Relaxed structures from a DFT study of interstitial H in amorphous In-Ga-Zn oxide (In:Ga:Zn = 4:2:3)

They can include metastable forms and reference structures, such as a clean host or a free molecule. Learned potentials proposed many of the starting structures, and made any amorphous part.

A periodic cell (Ga16HIn32O96Zn24, charge -1), relaxed in r2SCAN:
169
Lattice="12.9054 0 0 0 12.9054 0 0 0 12.9054" pbc="T T T"
Zn 9.209 3.64 0.002
O 9.467 1.631 0.113
O 11.172 4.069 0.093
Ga 11.389 5.902 0.099
O 11.174 8.93 0.065
O 11.795 11.974 0.06
O 8.619 10.5 0.348
O 0.212 6.589 0.475
H 3.026 6.739 0.472
O 2.568 4.181 0.619
In 9.042 8.347 0.717
In 6.348 10.399 0.749
In 0.283 8.749 0.82
O 6.634 1.036 0.876
In 11.313 0.971 0.86
O 5.298 6.149 0.98
O 0.548 1.254 1.109
O 9.954 6.495 1.111
Zn 6.239 2.95 1.152
O 7.004 8.407 1.166
In 10.664 10.698 1.306
O 3.46 1.756 1.367
O 2.279 9.127 1.416
O 4.609 11.766 1.437
Ga 3.123 12.852 1.407
Zn 8.345 0.536 1.509
Zn 1.631 2.831 1.529
O 7.97 3.844 1.495
Zn 3.894 5.041 1.845
O 9.964 12.514 2.044
O 12.573 10.244 2.181
Zn 0.84 6.092 2.544
In 6.346 6.981 2.512
O 5.216 3.748 2.638
O 9.681 9.168 2.619
O 6.997 11.227 2.628
O 12.03 5.349 2.756
O 2.719 6.158 2.936
O 11.503 1.723 3.019
Ga 8.458 3.279 3.108
Zn 2.49 8.3 3.087
Ga 5.411 11.998 3.107
Zn 4.216 2.095 3.182
In 10.155 6.238 3.198
O 2.4 12.791 3.161
In 0.589 0.928 3.409
O 8.546 1.427 3.382
O 1.125 3.064 3.39
O 8.12 6.459 3.482
O 0.537 7.86 3.494
In 11.942 3.614 3.849
In 8.136 9.887 3.77
O 5.502 0.744 3.865
Ga 12.884 10.438 3.933
In 10.233 0.21 4.014
O 9.847 4.15 3.969
O 6.346 8.625 3.983
O 4.302 10.945 4.138
O 12.27 12.198 4.203
O 5.457 5.992 4.406
O 7.273 3.395 4.594
Zn 7.072 1.375 4.689
Ga 5.482 4.115 4.665
O 3.889 3.102 4.824
Zn 3.497 6.296 4.752
Ga 2.875 11.943 4.771
O 3.249 8.254 4.884
O 9.062 11.505 4.916
Ga 12.443 7.744 5.015
O 11.784 9.478 5.064
O 1.459 10.713 5.133
O 10.97 6.654 5.168
In 7.252 7.114 5.267
In 4.991 9.396 5.37
O 1.163 1.175 5.478
In 1.898 3.35 5.482
Zn 8.849 4.061 5.701
O 8.507 8.814 5.74
O 12.738 3.877 5.752
O 10.821 0.752 5.939
O 2.438 5.365 6.02
In 10.137 10.116 6.226
In 12.634 12.613 6.295
O 3.507 12.69 6.301
O 6.357 10.836 6.355
O 8.331 5.742 6.471
Zn 7.836 12.085 6.461
O 7.917 1.157 6.617
O 5.819 4.098 6.615
O 0.567 7.713 6.595
In 2.148 9.167 6.573
O 9.965 3.249 7.014
In 10.014 6.757 7.062
O 6.246 7.669 7.053
O 3.971 9.852 7.125
Ga 9.758 1.452 7.222
Zn 2.37 1.032 7.257
Zn 4.733 11.636 7.339
Ga 1.598 6.269 7.356
O 11.554 11.141 7.439
Zn 6.928 2.629 7.522
In 11.904 3.837 7.613
O 2.52 2.999 7.652
O 10.491 8.566 7.691
In 7.29 9.423 7.675
Zn 4.317 3.637 7.82
O 8.763 10.946 7.783
In 6.685 5.693 7.949
O 0.727 0.078 8.021
O 0.591 5.171 8.432
O 2.741 7.277 8.376
O 1.3 9.962 8.423
In 12.221 9.319 8.457
O 10.88 5.522 8.562
O 10.399 0.795 8.813
O 5.476 2.216 8.79
O 7.758 3.934 8.798
Zn 10.239 11.609 8.962
O 3.043 0.604 9.096
O 5.148 4.955 9.126
O 5.496 11.988 9.065
O 12.617 2.684 9.181
O 8.146 6.747 9.163
Zn 12.379 0.777 9.415
In 1.969 11.791 9.363
Ga 4.779 0.685 9.566
In 1.626 3.345 9.62
O 12.9 7.735 9.743
Ga 12.337 6.001 9.805
Zn 3.82 6.118 9.757
O 6.875 9.469 9.789
In 9.255 5.067 9.984
In 1.977 8.61 9.993
O 11.189 10.039 10.145
In 6.485 3.369 10.41
O 3.226 10.416 10.419
O 10.202 3.284 10.524
Ga 7.327 7.758 10.494
Zn 5.214 10.577 10.467
O 0.433 12.403 10.644
O 2.987 4.446 10.724
O 9.475 12.126 10.665
In 9.541 1.272 10.861
O 7.449 1.523 10.861
O 0.201 4.733 11.038
O 3.01 7.235 11.114
Zn 10.824 8.356 11.088
O 10.905 6.355 11.16
O 5.931 6.909 11.246
In 8.33 10.589 11.192
O 4.743 1.061 11.39
O 1.788 2.048 11.415
Ga 11.856 3.339 11.379
O 8.778 8.442 11.433
Zn 12.335 10.887 11.493
O 7.986 4.642 11.635
O 11.984 1.528 11.685
O 0.977 9.561 11.827
O 6.487 11.585 11.812
Ga 6.396 0.539 12.041
Ga 0.853 0.601 12.154
In 3.588 2.756 12.178
In 1.903 5.708 12.215
O 5.508 3.632 12.298
Zn 6.436 5.452 12.472
Zn 4.492 7.551 12.534
O 4.794 9.489 12.483
In 2.851 10.287 12.631
O 2.191 12.27 12.865

A periodic cell (Ga16HIn32O96Zn24, charge -1), relaxed in HSE06:
169
Lattice="12.9054 0 0 0 12.9054 0 0 0 12.9054" pbc="T T T"
Zn 9.207 3.634 0.002
O 11.746 11.962 0.046
O 9.51 1.628 0.096
O 11.155 4.106 0.087
Ga 11.374 5.934 0.087
O 11.162 8.937 0.069
O 8.598 10.509 0.349
O 0.2 6.603 0.469
H 3.003 6.712 0.493
O 2.562 4.17 0.609
In 9.032 8.366 0.73
In 0.266 8.764 0.813
In 6.337 10.401 0.762
O 6.657 1.049 0.866
In 11.341 0.95 0.85
O 5.313 6.165 0.999
O 0.559 1.242 1.101
O 9.964 6.529 1.128
Zn 6.24 2.96 1.152
O 7.004 8.417 1.186
In 10.646 10.704 1.308
O 3.463 1.754 1.37
O 2.253 9.133 1.399
O 4.62 11.795 1.448
Ga 3.121 12.854 1.409
Zn 8.378 0.576 1.497
Zn 1.649 2.815 1.545
O 7.985 3.822 1.507
Zn 3.89 5.056 1.835
O 9.982 12.529 2.048
O 12.552 10.248 2.179
Zn 0.822 6.102 2.523
In 6.364 6.983 2.525
O 5.214 3.753 2.64
O 9.663 9.21 2.609
O 6.977 11.201 2.644
O 12.026 5.327 2.77
O 2.707 6.153 2.938
O 11.525 1.718 3.026
Ga 8.464 3.276 3.123
Zn 2.474 8.279 3.065
Ga 5.417 12.014 3.109
Zn 4.231 2.1 3.191
In 10.158 6.205 3.2
O 2.391 12.797 3.163
In 0.593 0.931 3.432
O 8.562 1.43 3.392
O 1.133 3.048 3.403
O 8.133 6.473 3.495
O 0.521 7.857 3.476
In 8.133 9.89 3.779
O 5.516 0.749 3.875
In 11.956 3.602 3.855
Ga 12.87 10.445 3.926
In 10.243 0.207 4.012
O 9.856 4.139 3.974
O 6.35 8.615 4.001
O 4.306 10.961 4.13
O 12.278 12.204 4.223
O 5.47 5.99 4.415
O 7.278 3.398 4.599
Zn 7.088 1.383 4.695
Ga 5.487 4.121 4.674
Zn 3.495 6.301 4.748
O 3.891 3.116 4.829
Ga 2.869 11.936 4.761
O 3.255 8.26 4.862
O 9.072 11.501 4.915
Ga 12.446 7.747 5.004
O 11.784 9.476 5.055
O 1.468 10.691 5.094
O 10.975 6.658 5.159
In 7.261 7.119 5.28
In 4.981 9.412 5.339
O 1.145 1.185 5.496
In 1.906 3.351 5.495
Zn 8.858 4.071 5.706
O 8.502 8.826 5.727
O 12.745 3.869 5.752
O 10.806 0.75 5.938
O 2.448 5.359 6.028
In 10.139 10.099 6.218
In 12.609 12.631 6.307
O 3.486 12.671 6.294
O 6.349 10.826 6.362
O 8.349 5.753 6.48
In 2.138 9.181 6.535
Zn 7.848 12.062 6.461
O 7.919 1.146 6.629
O 5.834 4.091 6.625
O 0.604 7.707 6.558
O 9.98 3.242 7.011
In 10.042 6.742 7.054
O 6.288 7.646 7.08
O 3.963 9.828 7.093
Ga 9.758 1.452 7.226
Zn 2.355 1.018 7.264
Zn 4.714 11.618 7.34
Ga 1.605 6.271 7.353
O 11.544 11.133 7.422
Zn 6.918 2.612 7.538
In 11.91 3.841 7.605
O 2.528 2.994 7.667
O 10.529 8.546 7.658
In 7.273 9.422 7.672
Zn 4.329 3.638 7.835
O 8.762 10.911 7.772
O 0.713 0.051 8.023
In 6.702 5.679 7.962
O 0.579 5.182 8.419
O 2.74 7.248 8.401
O 1.3 9.945 8.408
In 12.218 9.335 8.462
O 10.876 5.511 8.561
O 10.398 0.79 8.815
O 5.473 2.208 8.811
O 7.762 3.919 8.806
Zn 10.219 11.599 8.953
O 3.048 0.544 9.077
O 12.635 2.687 9.145
O 5.165 4.958 9.138
O 5.482 11.981 9.068
O 8.149 6.719 9.194
Zn 12.39 0.792 9.421
In 1.949 11.767 9.364
Ga 4.768 0.675 9.572
In 1.613 3.372 9.616
O 12.902 7.736 9.715
Ga 12.33 6.008 9.798
Zn 3.814 6.115 9.763
O 6.878 9.465 9.784
In 9.254 5.047 9.985
In 1.973 8.593 9.982
O 11.191 10.049 10.134
In 6.492 3.359 10.414
O 3.206 10.396 10.415
O 10.206 3.271 10.527
Ga 7.336 7.763 10.493
Zn 5.202 10.577 10.47
O 9.424 12.127 10.639
O 2.966 4.462 10.723
O 0.446 12.413 10.653
In 9.529 1.264 10.854
O 7.45 1.525 10.876
O 0.188 4.739 11.03
O 3.003 7.246 11.131
Zn 10.801 8.377 11.095
O 10.902 6.372 11.151
In 8.304 10.599 11.207
O 5.944 6.928 11.259
O 4.745 1.073 11.387
O 1.828 2.049 11.382
Ga 11.845 3.355 11.401
O 8.766 8.465 11.445
Zn 12.34 10.897 11.491
O 7.984 4.629 11.629
O 12.026 1.551 11.691
O 0.962 9.559 11.819
O 6.471 11.585 11.824
Ga 6.387 0.54 12.046
Ga 0.89 0.627 12.141
In 3.591 2.771 12.175
In 1.904 5.714 12.221
O 5.505 3.635 12.287
Zn 6.424 5.457 12.459
Zn 4.503 7.568 12.534
O 4.775 9.511 12.508
In 2.825 10.28 12.618
O 2.201 12.267 12.865

A periodic cell (Ga16HIn32O96Zn24, charge -1), relaxed in r2SCAN:
169
Lattice="12.9054 0 0 0 12.9054 0 0 0 12.9054" pbc="T T T"
O 2.176 12.28 0.007
O 9.461 1.609 0.103
O 11.144 4.031 0.061
Ga 11.329 5.862 0.083
O 11.748 11.943 0.055
O 8.569 10.444 0.344
O 0.181 6.534 0.372
O 2.54 4.28 0.592
In 8.962 8.273 0.688
In 0.209 8.674 0.692
In 6.348 10.435 0.781
In 11.305 0.941 0.858
O 6.634 1.016 0.88
O 5.143 6.205 0.921
O 0.541 1.275 1.084
O 9.892 6.437 1.086
O 6.902 8.358 1.095
Zn 6.217 2.917 1.151
O 2.267 8.88 1.249
In 10.569 10.647 1.246
O 3.465 1.833 1.282
Ga 3.161 0.015 1.399
Zn 8.355 0.583 1.536
Zn 1.619 2.871 1.485
O 7.949 3.815 1.471
O 4.588 11.764 1.475
Zn 3.877 4.987 1.901
O 9.94 12.479 2.042
O 12.361 10.021 2.08
In 6.264 6.971 2.499
O 5.214 3.745 2.622
Zn 0.842 6.041 2.603
O 9.591 9.035 2.613
O 11.989 5.364 2.664
O 6.947 11.191 2.688
O 2.714 6.142 2.886
O 11.52 1.725 3.007
Ga 8.468 3.314 3.097
Zn 2.302 8.566 3.13
O 2.576 0.145 3.208
Zn 4.172 2.081 3.191
In 10.145 6.338 3.194
Ga 5.372 12.014 3.157
In 0.631 0.975 3.404
O 8.614 1.457 3.395
O 1.123 3.112 3.351
O 8.066 6.448 3.443
O 0.529 7.73 3.546
H 1.648 10.263 3.474
Ga 0.086 10.429 3.725
O 5.553 0.799 3.801
In 11.925 3.646 3.788
In 8.125 9.856 3.801
In 10.309 0.175 3.998
O 9.845 4.207 3.953
O 6.303 8.63 3.988
O 12.383 12.181 4.065
O 4.222 11.106 4.264
O 5.403 6.006 4.377
O 7.266 3.41 4.575
Zn 7.111 1.383 4.67
Ga 5.469 4.13 4.661
Zn 3.409 6.398 4.699
O 3.872 3.146 4.795
O 3.177 8.361 4.885
O 9.131 11.452 4.893
Ga 2.909 12.295 4.958
Ga 12.506 7.787 5.094
O 11.977 9.572 5.062
O 11.002 6.716 5.16
In 7.21 7.096 5.243
In 4.945 9.466 5.339
O 1.339 1.14 5.453
In 1.92 3.388 5.49
O 12.757 3.849 5.694
Zn 8.855 4.033 5.689
O 8.549 8.755 5.745
O 1.557 11.194 5.694
O 10.934 0.624 5.934
O 2.483 5.433 6.065
In 10.226 10.088 6.199
O 6.405 10.824 6.311
In 12.791 12.457 6.264
O 3.818 0.093 6.389
O 8.314 5.716 6.43
Zn 7.902 12.054 6.429
O 7.974 1.126 6.579
O 5.812 4.081 6.611
In 2.135 9.388 6.587
O 0.675 7.789 6.678
O 10.016 3.179 6.929
In 9.969 6.762 7.016
O 6.25 7.631 7.053
Ga 9.841 1.382 7.167
O 4.029 9.873 7.172
Zn 4.815 11.666 7.332
Zn 2.422 1.052 7.351
Ga 1.694 6.327 7.449
Zn 6.953 2.579 7.5
O 11.61 11.095 7.475
In 11.916 3.842 7.552
O 10.595 8.525 7.629
In 7.295 9.397 7.635
O 2.529 3.028 7.665
O 8.8 10.892 7.748
Zn 4.337 3.624 7.847
In 6.677 5.655 7.926
O 0.766 0.097 8.037
O 0.577 5.186 8.387
O 10.848 5.498 8.507
In 12.277 9.274 8.49
O 1.348 9.905 8.544
O 2.797 7.141 8.688
O 10.397 0.748 8.8
O 5.497 2.182 8.77
O 7.783 3.904 8.754
Zn 10.254 11.558 8.946
O 12.583 2.674 9.135
O 8.139 6.732 9.124
O 5.511 11.978 9.1
O 3.026 0.608 9.208
O 5.195 4.896 9.186
Zn 12.375 0.754 9.367
In 1.97 11.765 9.399
Ga 4.787 0.674 9.574
In 1.592 3.326 9.588
Ga 12.287 5.974 9.744
O 0.007 7.682 9.808
O 6.85 9.457 9.754
In 9.239 5.05 9.96
Zn 3.935 6.09 9.988
In 1.999 8.535 10.136
O 11.158 9.985 10.129
In 6.499 3.358 10.383
Ga 7.28 7.735 10.427
O 10.141 3.248 10.516
O 3.225 10.377 10.478
Zn 5.2 10.582 10.483
O 2.954 4.431 10.713
O 9.47 12.071 10.654
O 0.425 12.397 10.656
In 9.541 1.217 10.846
O 7.458 1.519 10.858
O 0.133 4.669 10.957
Zn 10.749 8.301 11.041
O 10.849 6.297 11.115
O 5.838 6.896 11.146
In 8.292 10.555 11.171
Ga 11.798 3.292 11.344
O 4.756 1.07 11.397
O 1.752 2.088 11.43
O 8.699 8.4 11.412
O 2.969 7.165 11.507
Zn 12.27 10.9 11.458
O 7.937 4.672 11.612
O 11.952 1.491 11.658
O 0.931 9.59 11.793
O 6.496 11.59 11.821
Ga 6.41 0.54 12.039
Ga 0.845 0.611 12.144
In 3.585 2.763 12.149
In 1.722 5.583 12.117
O 5.499 3.629 12.288
Zn 6.341 5.445 12.437
O 4.795 9.576 12.499
Zn 4.629 7.681 12.571
In 2.809 10.294 12.668
Zn 9.168 3.618 12.87
O 11.071 8.843 12.899

A periodic cell (Ga16HIn32O96Zn24, charge -1), relaxed in HSE06:
169
Lattice="12.9054 0 0 0 12.9054 0 0 0 12.9054" pbc="T T T"
O 11.127 4.071 0.047
O 11.683 11.938 0.023
O 2.181 12.277 0.001
O 9.498 1.607 0.084
Ga 11.314 5.897 0.057
O 8.54 10.466 0.335
O 0.17 6.545 0.365
O 2.53 4.285 0.587
In 8.961 8.3 0.707
In 0.19 8.685 0.682
In 11.327 0.923 0.847
In 6.334 10.435 0.792
O 6.657 1.031 0.868
O 5.168 6.221 0.946
O 0.548 1.264 1.075
O 9.919 6.48 1.111
O 6.912 8.369 1.12
Zn 6.226 2.93 1.15
O 2.233 8.902 1.243
In 10.544 10.662 1.242
O 3.463 1.836 1.279
Ga 3.154 0.018 1.396
Zn 8.383 0.611 1.524
Zn 1.633 2.86 1.499
O 7.97 3.796 1.49
O 4.594 11.793 1.477
Zn 3.884 5.001 1.896
O 12.354 10.049 2.046
O 9.96 12.5 2.046
In 6.288 6.982 2.515
O 5.215 3.746 2.625
Zn 0.836 6.05 2.601
O 9.573 9.131 2.586
O 12.003 5.322 2.696
O 6.912 11.168 2.703
O 2.71 6.137 2.892
O 11.541 1.714 3.013
Ga 8.477 3.293 3.113
Zn 2.279 8.575 3.125
O 2.565 0.139 3.2
Zn 4.188 2.088 3.196
In 10.157 6.261 3.199
Ga 5.36 12.03 3.156
In 0.636 0.961 3.412
O 8.627 1.448 3.407
O 1.137 3.084 3.366
O 8.093 6.48 3.457
O 0.506 7.741 3.523
H 1.622 10.273 3.511
Ga 0.05 10.421 3.702
O 5.562 0.804 3.807
In 11.948 3.615 3.809
In 8.117 9.87 3.807
In 10.322 0.169 4
O 9.858 4.178 3.962
O 6.304 8.624 4.008
O 12.386 12.178 4.073
O 4.208 11.132 4.263
O 5.427 6.005 4.381
O 7.275 3.408 4.581
Zn 7.122 1.383 4.677
Ga 5.481 4.135 4.669
Zn 3.414 6.403 4.697
O 3.881 3.16 4.801
O 3.181 8.37 4.867
O 9.135 11.455 4.895
O 11.953 9.564 5.04
Ga 2.89 12.316 4.97
O 11.013 6.704 5.149
Ga 12.504 7.792 5.081
In 7.227 7.107 5.257
In 4.931 9.494 5.303
O 1.36 1.113 5.45
In 1.938 3.38 5.5
O 12.775 3.81 5.707
Zn 8.863 4.035 5.699
O 8.542 8.775 5.725
O 1.562 11.194 5.713
O 10.943 0.617 5.932
O 2.482 5.429 6.064
In 10.219 10.072 6.191
O 6.4 10.818 6.315
In 12.791 12.438 6.266
O 3.818 0.089 6.395
O 8.337 5.726 6.438
Zn 7.912 12.035 6.432
O 7.984 1.115 6.59
O 5.834 4.076 6.62
O 0.7 7.789 6.641
In 2.139 9.391 6.574
O 10.034 3.167 6.927
In 10.006 6.739 7.006
O 6.298 7.605 7.08
O 4.034 9.851 7.144
Ga 9.854 1.374 7.166
Zn 4.805 11.651 7.333
Zn 2.418 1.039 7.367
Ga 1.692 6.329 7.439
Zn 6.951 2.56 7.522
O 11.6 11.079 7.454
In 11.925 3.836 7.553
O 10.625 8.502 7.593
In 7.275 9.397 7.63
O 2.54 3.022 7.68
O 8.797 10.856 7.739
Zn 4.354 3.622 7.857
In 6.699 5.64 7.939
O 0.757 0.075 8.036
O 0.568 5.194 8.376
O 10.847 5.483 8.505
In 12.27 9.285 8.487
O 1.343 9.894 8.536
O 2.785 7.134 8.69
O 10.404 0.741 8.801
O 5.495 2.176 8.789
O 7.786 3.891 8.765
Zn 10.234 11.546 8.937
O 12.606 2.679 9.116
O 5.499 11.976 9.104
O 3.027 0.555 9.206
O 5.21 4.899 9.193
O 8.136 6.702 9.164
Zn 12.385 0.766 9.364
In 1.951 11.744 9.403
Ga 4.777 0.667 9.582
In 1.589 3.347 9.586
Ga 12.281 5.981 9.735
O 6.847 9.451 9.749
O 0.004 7.684 9.777
In 9.239 5.032 9.966
Zn 3.926 6.086 9.98
In 1.985 8.523 10.13
O 11.159 9.996 10.112
In 6.503 3.352 10.389
Ga 7.28 7.739 10.431
O 10.149 3.234 10.509
O 3.208 10.356 10.479
Zn 5.184 10.582 10.482
O 9.406 12.076 10.619
O 2.938 4.442 10.713
O 0.434 12.406 10.663
In 9.529 1.211 10.837
O 7.457 1.523 10.872
O 0.123 4.68 10.953
Zn 10.714 8.325 11.04
O 10.842 6.314 11.1
O 5.839 6.911 11.161
In 8.256 10.568 11.18
O 4.758 1.09 11.394
O 1.786 2.093 11.408
Ga 11.79 3.305 11.359
O 8.68 8.422 11.427
O 2.948 7.162 11.51
Zn 12.276 10.903 11.454
O 7.938 4.656 11.61
O 11.989 1.514 11.667
O 0.92 9.583 11.784
O 6.466 11.591 11.83
Ga 6.399 0.541 12.042
Ga 0.873 0.635 12.129
In 1.71 5.584 12.119
In 3.588 2.779 12.153
O 5.495 3.638 12.281
Zn 6.335 5.453 12.425
O 4.771 9.581 12.535
Zn 4.618 7.681 12.575
In 2.787 10.289 12.659
Zn 9.167 3.61 12.873
O 11.059 8.852 12.894

A periodic cell (Ga16HIn32O96Zn24, charge -1), relaxed in r2SCAN:
169
Lattice="12.9054 0 0 0 12.9054 0 0 0 12.9054" pbc="T T T"
O 11.203 3.986 0.023
Ga 11.479 5.804 0.003
O 11.156 8.953 -0.001
O 9.416 1.591 0.086
O 11.786 11.941 0.072
O 0.305 6.513 0.448
O 8.427 10.28 0.382
O 2.543 4.295 0.675
In 9.114 8.193 0.678
In 11.254 0.947 0.83
O 4.864 6.473 0.818
In 0.259 8.665 0.768
In 6.248 10.6 0.774
O 6.616 1.137 0.897
O 0.507 1.253 1.105
Zn 6.329 3.074 1.147
O 7.469 7.012 1.122
O 10.309 6.527 1.207
O 2.31 8.963 1.287
In 10.646 10.649 1.302
O 3.414 1.81 1.387
Ga 3.124 12.889 1.385
Zn 1.591 2.861 1.532
O 8.094 3.837 1.521
O 4.64 11.877 1.495
Zn 8.267 0.507 1.58
Zn 3.988 5.132 1.901
In 5.793 8.058 1.86
O 9.901 12.459 2.012
O 12.584 10.153 2.133
H 7.952 6.462 2.521
O 5.259 3.82 2.62
Zn 0.903 6.033 2.584
O 9.615 9.182 2.566
O 7.03 11.426 2.719
O 12.2 5.154 2.856
O 11.49 1.641 2.989
O 2.752 6.195 2.953
Zn 2.494 8.288 3.04
Zn 4.263 2.171 3.135
Ga 8.524 3.256 3.139
O 2.364 12.676 3.065
In 10.374 6.099 3.245
Ga 5.379 12.067 3.214
In 0.57 0.798 3.306
O 8.554 1.4 3.422
O 1.17 2.916 3.44
O 8.317 6.305 3.452
O 0.543 7.826 3.507
In 8.144 9.97 3.764
O 5.47 0.832 3.935
In 11.989 3.438 3.946
O 6.364 8.691 3.921
Ga 12.865 10.362 3.89
In 10.23 0.16 3.997
O 9.938 4.048 4.037
O 12.209 12.108 4.118
O 4.245 11.076 4.258
O 7.311 3.4 4.592
O 5.419 5.957 4.572
Zn 7.08 1.395 4.736
Ga 5.528 4.126 4.699
O 3.916 3.137 4.798
Zn 3.538 6.365 4.787
O 3.245 8.324 4.838
Ga 2.749 12.122 4.853
In 7.179 7.067 5.05
O 11.761 9.415 5.025
O 9.083 11.503 4.957
Ga 12.485 7.711 5.058
O 1.39 10.74 5.146
O 11.07 6.554 5.234
O 1.366 0.749 5.339
In 4.997 9.441 5.344
In 1.978 3.432 5.447
Zn 8.872 4.022 5.744
O 8.512 8.761 5.671
O 12.818 3.533 5.842
O 10.905 0.744 5.905
O 2.373 5.452 5.994
In 10.134 10.059 6.209
In 12.671 12.479 6.237
O 8.286 5.74 6.346
O 6.371 10.834 6.393
In 2.156 9.266 6.517
Zn 7.857 12.07 6.5
O 3.488 12.588 6.49
O 5.864 4.001 6.642
O 0.614 7.782 6.634
O 7.952 1.139 6.657
O 6.252 7.651 6.939
O 10.005 3.211 7.05
In 9.926 6.738 7.05
Zn 2.362 1.034 7.214
Ga 9.821 1.405 7.194
O 4.017 9.741 7.163
Ga 1.583 6.304 7.394
O 11.559 11.102 7.397
Zn 4.766 11.529 7.412
Zn 6.969 2.585 7.634
O 2.552 2.981 7.56
In 7.321 9.335 7.616
In 11.939 3.807 7.675
O 10.509 8.522 7.665
Zn 4.353 3.619 7.822
O 8.773 10.883 7.779
In 6.666 5.703 7.855
O 0.708 0.114 7.992
O 0.509 5.211 8.37
In 12.245 9.293 8.397
O 1.308 9.962 8.393
O 10.829 5.5 8.544
O 2.716 7.189 8.541
O 10.391 0.723 8.807
O 7.737 3.986 8.815
O 5.451 2.25 8.857
O 8.179 6.776 9.032
Zn 10.212 11.536 8.986
O 5.146 4.986 9.11
O 5.298 12.047 9.171
O 2.884 0.846 9.256
O 12.683 2.652 9.274
In 1.95 11.825 9.309
Zn 12.318 0.719 9.413
Ga 4.68 0.781 9.647
In 1.821 2.867 9.623
Ga 12.293 6 9.747
O 6.866 9.493 9.747
Zn 3.716 5.998 9.782
O 12.862 7.739 9.753
In 9.248 5.065 9.98
In 1.936 8.581 10.025
O 11.213 10.057 10.081
Ga 7.38 7.77 10.388
O 3.125 10.417 10.364
O 10.193 3.239 10.452
In 6.453 3.557 10.479
Zn 5.168 10.589 10.484
O 0.444 12.394 10.64
O 2.95 4.303 10.665
O 9.414 12.094 10.687
In 9.479 1.253 10.837
O 7.411 1.646 10.854
O 0.096 4.76 11.019
Zn 10.825 8.365 11.017
O 10.878 6.359 11.141
O 6.023 6.894 11.169
In 8.251 10.565 11.223
Ga 11.87 3.257 11.264
O 2.878 7.107 11.291
O 8.808 8.432 11.365
O 4.713 1.143 11.467
Zn 12.306 10.883 11.476
O 1.772 2.077 11.621
O 11.953 1.456 11.66
O 8.013 4.702 11.662
O 0.929 9.536 11.804
O 6.496 11.709 11.845
Ga 6.408 0.657 12.054
In 1.76 5.506 12.09
Ga 0.818 0.57 12.185
Zn 4.539 7.661 12.185
In 3.637 2.822 12.298
O 4.773 9.604 12.25
O 5.513 3.805 12.38
In 2.782 10.284 12.585
Zn 6.632 5.736 12.734
Zn 9.232 3.61 12.869
O 2.195 12.263 12.859
